Relaxed crystal structures

NaHTe (P21/m), relaxed in r2SCAN+rVV10:
{"group": "P2_1/m", "cell": {"a": 6.61, "b": 4.892, "c": 4.427, "beta": 101.48}, "sites": [["Na", "2e", 0.7486, 0.25, 0.7643], ["Te", "2e", 0.2342, 0.25, 0.7205], ["H", "2e", 0.4141, 0.25, 0.0451]]}

CsHTe (I4/m), relaxed in r2SCAN+rVV10:
{"group": "I4/m", "cell": {"a": 8.872, "c": 9.883}, "sites": [["Cs", "4e", 0, 0, 0.2333], ["Cs", "4d", 0, 0.5, 0.25], ["Te", "8h", 0.2681, 0.2645, 0], ["H", "8h", 0.0777, 0.2611, 0]]}

Na3Te2I (P63/mmc), relaxed in r2SCAN+rVV10:
{"group": "P6_3/mmc", "cell": {"a": 4.883, "c": 18.8}, "sites": [["I", "2a", 0, 0, 0], ["Na", "2b", 0, 0, 0.25], ["Na", "4f", "1/3", "2/3", 0.0945], ["Te", "4f", "2/3", "1/3", 0.1753]]}

K2NaTe2I (P63/mmc), relaxed in r2SCAN+rVV10:
{"group": "P6_3/mmc", "cell": {"a": 5.111, "c": 20.841}, "sites": [["I", "2a", 0, 0, 0], ["Na", "2b", 0, 0, 0.25], ["K", "4f", "1/3", "2/3", 0.0936], ["Te", "4f", "2/3", "1/3", 0.1833]]}

Na3Te2Br (R-3c), relaxed in r2SCAN+rVV10:
{"group": "R-3c", "cell": {"a": 8.043, "c": 19.687}, "sites": [["Br", "6b", 0, 0, 0], ["Na", "18e", 0.3612, 0, 0.25], ["Te", "12c", 0, 0, 0.1789]]}

MgZrTe2I2 (P-3m1), relaxed in r2SCAN+D4:
{"group": "P-3m1", "cell": {"a": 4.081, "c": 13.919}, "sites": [["Zr", "1a", 0, 0, 0], ["Te", "2d", "1/3", "2/3", 0.1241], ["Mg", "1b", 0, 0, 0.5], ["I", "2d", "1/3", "2/3", 0.6217]]}

CdZrTe2I2 (P-3m1), relaxed in r2SCAN+D4:
{"group": "P-3m1", "cell": {"a": 4.123, "c": 13.942}, "sites": [["Zr", "1a", 0, 0, 0], ["Te", "2d", "1/3", "2/3", 0.1226], ["Cd", "1b", 0, 0, 0.5], ["I", "2d", "1/3", "2/3", 0.6276]]}

MgZrTe2IBr (P3m1), relaxed in r2SCAN+rVV10:
{"group": "P3m1", "cell": {"a": 4.001, "c": 13.455}, "sites": [["Zr", "1a", 0, 0, 0], ["Te", "1b", "1/3", "2/3", 0.1312], ["Br", "1c", "2/3", "1/3", 0.377], ["Mg", "1a", 0, 0, 0.4834], ["I", "1b", "1/3", "2/3", 0.6119], ["Te", "1c", "2/3", "1/3", 0.869]]}

MgHfTe2IBr (P3m1), relaxed in r2SCAN+D4:
{"group": "P3m1", "cell": {"a": 4.006, "c": 13.623}, "sites": [["Hf", "1a", 0, 0, 0], ["Te", "1b", "1/3", "2/3", 0.1272], ["Br", "1c", "2/3", "1/3", 0.3782], ["Mg", "1a", 0, 0, 0.4834], ["I", "1b", "1/3", "2/3", 0.6101], ["Te", "1c", "2/3", "1/3", 0.8729]]}

MgHfTe2Br2 (P-3m1), relaxed in r2SCAN+D4:
{"group": "P-3m1", "cell": {"a": 3.933, "c": 13.341}, "sites": [["Hf", "1a", 0, 0, 0], ["Te", "2d", "1/3", "2/3", 0.1322], ["Mg", "1b", 0, 0, 0.5], ["Br", "2d", "1/3", "2/3", 0.6096]]}

Mg2Hf2Te4IBr3 (P3m1), relaxed in r2SCAN+rVV10:
{"group": "P3m1", "cell": {"a": 3.956, "c": 26.613}, "sites": [["Hf", "1a", 0, 0, 0], ["Te", "1b", "1/3", "2/3", 0.0659], ["Br", "1c", "2/3", "1/3", 0.1914], ["Mg", "1a", 0, 0, 0.246], ["Br", "1b", "1/3", "2/3", 0.3006], ["Te", "1c", "2/3", "1/3", 0.4261], ["Hf", "1a", 0, 0, 0.4919], ["Te", "1b", "1/3", "2/3", 0.5578], ["Br", "1c", "2/3", "1/3", 0.6831], ["Mg", "1a", 0, 0, 0.7375], ["I", "1b", "1/3", "2/3", 0.803], ["Te", "1c", "2/3", "1/3", 0.9342]]}

Mg2Hf2Te4IBr3 (P3m1), relaxed in r2SCAN+D4:
{"group": "P3m1", "cell": {"a": 3.967, "c": 26.975}, "sites": [["Hf", "1a", 0, 0, 0], ["Te", "1b", "1/3", "2/3", 0.0649], ["Br", "1c", "2/3", "1/3", 0.1923], ["Mg", "1a", 0, 0, 0.246], ["Br", "1b", "1/3", "2/3", 0.2998], ["Te", "1c", "2/3", "1/3", 0.4272], ["Hf", "1a", 0, 0, 0.492], ["Te", "1b", "1/3", "2/3", 0.5569], ["Br", "1c", "2/3", "1/3", 0.6841], ["Mg", "1a", 0, 0, 0.7377], ["I", "1b", "1/3", "2/3", 0.8022], ["Te", "1c", "2/3", "1/3", 0.9351]]}

Mg2Hf2Te4IBr3 (P-3m1), relaxed in r2SCAN+rVV10:
{"group": "P-3m1", "cell": {"a": 7.905, "c": 13.454}, "sites": [["Hf", "1a", 0, 0, 0], ["Hf", "3e", 0.5, 0, 0], ["Te", "2d", "2/3", "1/3", 0.1307], ["Te", "6i", 0.1663, 0.8337, 0.1302], ["Mg", "1b", 0, 0, 0.5], ["Mg", "3f", 0.5, 0, 0.5], ["I", "2d", "2/3", "1/3", 0.6291], ["Br", "6i", 0.1671, 0.8329, 0.6083]]}
